Relaxed structures from a DFT study of these cases:
- pseudomorphic Au on Rh(111)
- Au (Fm-3m)

They can include metastable forms and reference structures, such as a clean host or a free molecule. Learned potentials proposed many of the starting structures, and made any amorphous part.

Whole layers (AuRh8, net moment 0.3 μB), relaxed in r2SCAN+rVV10 with the first 2 atoms held:
9
Lattice="2.6787 0 0 1.3393 2.3198 0 0 0 37.3" pbc="T T F"
Rh 1.339 0.773 2
Rh 2.679 1.547 4.187
Rh 0 0 6.353
Rh 1.34 0.773 8.554
Rh 2.679 1.547 10.744
Rh 0.001 0 12.938
Rh 1.341 0.774 15.117
Rh 2.68 1.547 17.266
Au 0.002 0.001 19.717

Whole layers (AuRh8, net moment 0.3 μB), relaxed in r2SCAN+rVV10 with the first 2 atoms held:
9
Lattice="2.6787 0 0 1.3393 2.3198 0 0 0 37.3" pbc="T T F"
Rh 1.339 0.773 2
Rh 2.679 1.547 4.187
Rh 0 0 6.351
Rh 1.34 0.773 8.551
Rh 2.679 1.546 10.737
Rh 1.34 2.319 12.933
Rh 1.341 0.772 15.111
Rh 2.681 1.545 17.261
Au 1.347 0.769 19.729

Whole layers (AuRh8), relaxed in PBEsol with the first 2 atoms held:
9
Lattice="2.673 0 0 1.3365 2.3149 0 0 0 37.2213" pbc="T T F"
Rh 1.337 0.772 1.996
Rh 2.673 1.543 4.178
Rh 0 0 6.34
Rh 1.337 0.772 8.533
Rh 2.674 1.544 10.717
Rh 0.001 0.001 12.905
Rh 1.338 0.772 15.079
Rh 2.675 1.544 17.223
Au 0.002 0.001 19.648

Whole layers (AuRh8), relaxed in rev-vdW-DF2 with the first 2 atoms held:
9
Lattice="2.6953 0 0 1.3476 2.3342 0 0 0 37.5313" pbc="T T F"
Rh 1.348 0.778 2.012
Rh 2.695 1.556 4.213
Rh 0 0 6.392
Rh 1.347 0.778 8.604
Rh 2.695 1.556 10.806
Rh 2.695 0 13.012
Rh 1.347 0.778 15.204
Rh 2.695 1.556 17.366
Au 2.695 0 19.828

Whole layers (AuRh8), relaxed in RPBE with the first 2 atoms held:
9
Lattice="2.725 0 0 1.3625 2.36 0 0 0 37.946" pbc="T T F"
Rh 1.363 0.787 2.035
Rh 2.725 1.573 4.26
Rh 0 0 6.46
Rh 1.363 0.787 8.697
Rh 2.726 1.574 10.924
Rh 0.001 0 13.155
Rh 1.364 0.787 15.371
Rh 2.726 1.574 17.554
Au 0.002 0.001 20.063

Whole layers (Au2Rh8, net moment 0.3 μB), relaxed in r2SCAN+rVV10 with the first 2 atoms held:
10
Lattice="2.6787 0 0 1.3393 2.3198 0 0 0 37.3" pbc="T T F"
Rh 1.339 0.773 2
Rh 2.679 1.547 4.187
Rh 0 0 6.354
Rh 1.339 0.773 8.552
Rh 2.679 1.547 10.739
Rh 0 0 12.931
Rh 1.34 0.773 15.113
Rh 2.679 1.547 17.259
Au 0.001 0.001 19.68
Au 1.347 0.777 22.413

Whole layers (Au2Rh8, net moment 0.3 μB), relaxed in r2SCAN+rVV10 with the first 2 atoms held:
10
Lattice="2.6787 0 0 1.3393 2.3198 0 0 0 37.3" pbc="T T F"
Rh 1.339 0.773 2
Rh 2.679 1.547 4.187
Rh 1.339 2.318 6.354
Rh 1.339 0.77 8.552
Rh 2.678 1.542 10.739
Rh 1.339 2.314 12.93
Rh 1.339 0.767 15.113
Rh 2.678 1.539 17.257
Au 1.339 2.31 19.681
Au 2.673 1.513 22.42

Whole layers (Au2Rh8), relaxed in PBEsol with the first 2 atoms held:
10
Lattice="2.673 0 0 1.3365 2.3149 0 0 0 37.2213" pbc="T T F"
Rh 1.337 0.772 1.996
Rh 2.673 1.543 4.178
Rh 0 0 6.339
Rh 1.337 0.772 8.533
Rh 2.674 1.544 10.715
Rh 0.001 0.001 12.901
Rh 1.337 0.772 15.081
Rh 2.674 1.544 17.221
Au 0.001 0.001 19.624
Au 1.339 0.773 22.297

Whole layers (Au2Rh8), relaxed in rev-vdW-DF2 with the first 2 atoms held:
10
Lattice="2.6953 0 0 1.3476 2.3342 0 0 0 37.5313" pbc="T T F"
Rh 1.348 0.778 2.012
Rh 2.695 1.556 4.213
Rh 0 0 6.392
Rh 1.348 0.778 8.604
Rh 2.695 1.556 10.804
Rh 0 0 13.009
Rh 1.348 0.778 15.205
Rh 2.695 1.556 17.364
Au 0 0 19.798
Au 1.353 0.781 22.545

Whole layers (Au2Rh8), relaxed in RPBE with the first 2 atoms held:
10
Lattice="2.725 0 0 1.3625 2.36 0 0 0 37.946" pbc="T T F"
Rh 1.363 0.787 2.035
Rh 2.725 1.573 4.26
Rh 0 0 6.46
Rh 1.363 0.787 8.697
Rh 2.725 1.574 10.922
Rh 0.001 0.001 13.151
Rh 1.363 0.787 15.372
Rh 2.726 1.573 17.551
Au 0.001 0 20.031
Au 1.36 0.785 22.932

Whole layers (Au3Rh8, net moment 0.4 μB), relaxed in r2SCAN+rVV10 with the first 2 atoms held:
11
Lattice="2.6787 0 0 1.3393 2.3198 0 0 0 37.3" pbc="T T F"
Rh 1.339 0.773 2
Rh 2.679 1.547 4.187
Rh 0 0 6.354
Rh 1.339 0.773 8.553
Rh 2.679 1.547 10.74
Rh 0 0 12.931
Rh 1.34 0.773 15.114
Rh 2.679 1.547 17.26
Au 0 0 19.677
Au 1.344 0.777 22.327
Au 2.688 1.553 25.128

Whole layers (Au3Rh8, net moment 0.4 μB), relaxed in r2SCAN+rVV10 with the first 2 atoms held:
11
Lattice="2.6787 0 0 1.3393 2.3198 0 0 0 37.3" pbc="T T F"
Rh 1.339 0.773 2
Rh 2.679 1.547 4.187
Rh 0 0 6.354
Rh 1.34 0.773 8.552
Rh 2.679 1.547 10.739
Rh 0.001 0 12.93
Rh 1.341 0.773 15.113
Rh 2.68 1.546 17.26
Au 0.004 0 19.677
Au 1.369 0.777 22.326
Au 1.424 2.312 25.122

Whole layers (Au3Rh8), relaxed in PBEsol with the first 2 atoms held:
11
Lattice="2.673 0 0 1.3365 2.3149 0 0 0 37.2213" pbc="T T F"
Rh 1.337 0.772 1.996
Rh 2.673 1.543 4.178
Rh 2.672 0 6.34
Rh 1.335 0.772 8.533
Rh 2.671 1.543 10.715
Rh 2.67 0 12.902
Rh 1.333 0.772 15.081
Rh 2.669 1.543 17.224
Au 2.666 0 19.625
Au 1.317 0.775 22.23
Au 2.636 0.005 24.946

Whole layers (Au3Rh8), relaxed in rev-vdW-DF2 with the first 2 atoms held:
11
Lattice="2.6953 0 0 1.3476 2.3342 0 0 0 37.5313" pbc="T T F"
Rh 1.348 0.778 2.012
Rh 2.695 1.556 4.213
Rh 0 0 6.392
Rh 1.348 0.778 8.604
Rh 2.695 1.556 10.805
Rh 0 0 13.009
Rh 1.348 0.778 15.206
Rh 2.695 1.556 17.366
Au 0.001 0 19.797
Au 1.374 0.781 22.462
Au 1.425 2.326 25.272

Whole layers (Au3Rh8), relaxed in RPBE with the first 2 atoms held:
11
Lattice="2.725 0 0 1.3625 2.36 0 0 0 37.946" pbc="T T F"
Rh 1.363 0.787 2.035
Rh 2.725 1.573 4.26
Rh 0 0 6.46
Rh 1.362 0.787 8.697
Rh 2.725 1.574 10.922
Rh 2.725 0 13.152
Rh 1.362 0.788 15.373
Rh 2.724 1.574 17.553
Au 1.361 2.346 20.032
Au 1.35 0.066 22.855
Au 1.447 0.041 26.094

Whole layers (Au3Rh8, net moment 0.4 μB), relaxed in r2SCAN+rVV10 with the first 2 atoms held:
11
Lattice="2.6787 0 0 1.3393 2.3198 0 0 0 37.3" pbc="T T F"
Rh 1.339 0.773 2
Rh 2.679 1.547 4.187
Rh 0.002 0.001 6.351
Rh 1.344 0.775 8.551
Rh 2.685 1.549 10.738
Rh 0.009 0.003 12.929
Rh 1.35 0.778 15.112
Rh 2.691 1.552 17.258
Au 1.362 2.305 19.676
Au 1.408 0.18 22.347
Au 2.769 0.178 25.159

Whole layers (AuRh8, net moment 0.5 μB), relaxed in r2SCAN+rVV10 with the first 2 atoms held:
9
Lattice="2.6787 0 0 1.3393 2.3198 0 0 0 37.3" pbc="T T F"
Rh 1.339 0.773 2
Rh 2.679 1.547 4.187
Rh 4.017 2.319 6.355
Rh 1.337 0.772 8.551
Rh 2.675 1.545 10.742
Rh 4.013 2.318 12.924
Rh 1.334 0.77 15.075
Au 2.672 1.543 17.477
Rh 4.011 2.316 19.863

Whole layers (AuRh8, net moment 0.5 μB), relaxed in r2SCAN+rVV10 with the first 2 atoms held:
9
Lattice="2.6787 0 0 1.3393 2.3198 0 0 0 37.3" pbc="T T F"
Rh 1.339 0.773 2
Rh 2.679 1.547 4.187
Rh 2.678 0 6.354
Rh 1.339 0.773 8.551
Rh 2.678 1.547 10.741
Rh 2.678 0 12.923
Rh 1.339 0.773 15.074
Au 2.679 1.547 17.486
Rh 1.339 0.774 19.886

Whole layers (AuRh8, net moment 0.3 μB), relaxed in PBEsol with the first 2 atoms held:
9
Lattice="2.673 0 0 1.3365 2.3149 0 0 0 37.2213" pbc="T T F"
Rh 1.337 0.772 1.996
Rh 2.673 1.543 4.178
Rh 4.009 2.315 6.34
Rh 1.335 0.771 8.533
Rh 2.67 1.542 10.719
Rh 4.006 2.313 12.897
Rh 1.333 0.77 15.045
Au 2.668 1.541 17.424
Rh 4.004 2.312 19.778

Whole layers (AuRh8, net moment 0.5 μB), relaxed in rev-vdW-DF2 with the first 2 atoms held:
9
Lattice="2.6953 0 0 1.3476 2.3342 0 0 0 37.5313" pbc="T T F"
Rh 1.348 0.778 2.012
Rh 2.695 1.556 4.213
Rh 2.695 0 6.393
Rh 1.347 0.778 8.603
Rh 2.694 1.556 10.808
Rh 4.042 2.334 13.004
Rh 1.347 0.778 15.169
Au 2.694 1.555 17.58
Rh 4.041 2.333 19.967

Whole layers (AuRh8, net moment 0.7 μB), relaxed in RPBE with the first 2 atoms held:
9
Lattice="2.725 0 0 1.3625 2.36 0 0 0 37.946" pbc="T T F"
Rh 1.363 0.787 2.035
Rh 2.725 1.573 4.26
Rh 0 0 6.461
Rh 1.363 0.787 8.697
Rh 2.726 1.574 10.926
Rh 0.001 0.001 13.146
Rh 1.363 0.787 15.333
Au 2.726 1.574 17.787
Rh 0.001 0.001 20.212
